Relaxed crystal structures

La2Mn2Si2N (C2/m), relaxed in r2SCAN:
{"group": "C2/m", "cell": {"a": 11.27, "b": 4.085, "c": 7.304, "beta": 128.61}, "sites": [["La", "4i", 0.4382, 0, 0.7142], ["Mn", "4i", 0.1984, 0, 0.078], ["Si", "4i", 0.1458, 0, 0.6878], ["N", "2a", 0, 0, 0]]}

La2Co2Ge2C (C2/m), relaxed in r2SCAN:
{"group": "C2/m", "cell": {"a": 11.177, "b": 4.076, "c": 7.17, "beta": 127.83}, "sites": [["La", "4i", 0.4434, 0, 0.6987], ["Co", "4i", 0.182, 0, 0.0719], ["Ge", "4i", 0.185, 0, 0.7425], ["C", "2a", 0, 0, 0]]}

La2Fe2P2N (C2/m), relaxed in r2SCAN:
{"group": "C2/m", "cell": {"a": 11.055, "b": 3.824, "c": 6.931, "beta": 123.29}, "sites": [["La", "4i", 0.4452, 0, 0.7002], ["Fe", "4i", 0.1928, 0, 0.0783], ["P", "4i", 0.1858, 0, 0.7311], ["N", "2a", 0, 0, 0]]}

Lu2Fe2P2N (C2/m), relaxed in r2SCAN:
{"group": "C2/m", "cell": {"a": 10.788, "b": 3.482, "c": 6.502, "beta": 120.55}, "sites": [["Lu", "4i", 0.4462, 0, 0.7159], ["Fe", "4i", 0.199, 0, 0.0735], ["P", "4i", 0.169, 0, 0.6765], ["N", "2a", 0, 0, 0]]}

Lu2Co2P2N (C2/m), relaxed in r2SCAN:
{"group": "C2/m", "cell": {"a": 10.362, "b": 3.63, "c": 6.504, "beta": 128.71}, "sites": [["Lu", "4i", 0.44, 0, 0.7137], ["Co", "4i", 0.2144, 0, 0.1017], ["P", "4i", 0.1531, 0, 0.6848], ["N", "2a", 0, 0, 0]]}

Ca2Mn2As2O (C2/m), relaxed in r2SCAN:
{"group": "C2/m", "cell": {"a": 11.47, "b": 3.911, "c": 6.869, "beta": 121.14}, "sites": [["Ca", "4i", 0.4487, 0, 0.71], ["Mn", "4i", 0.1907, 0, 0.0689], ["As", "4i", 0.1777, 0, 0.6918], ["O", "2a", 0, 0, 0]]}
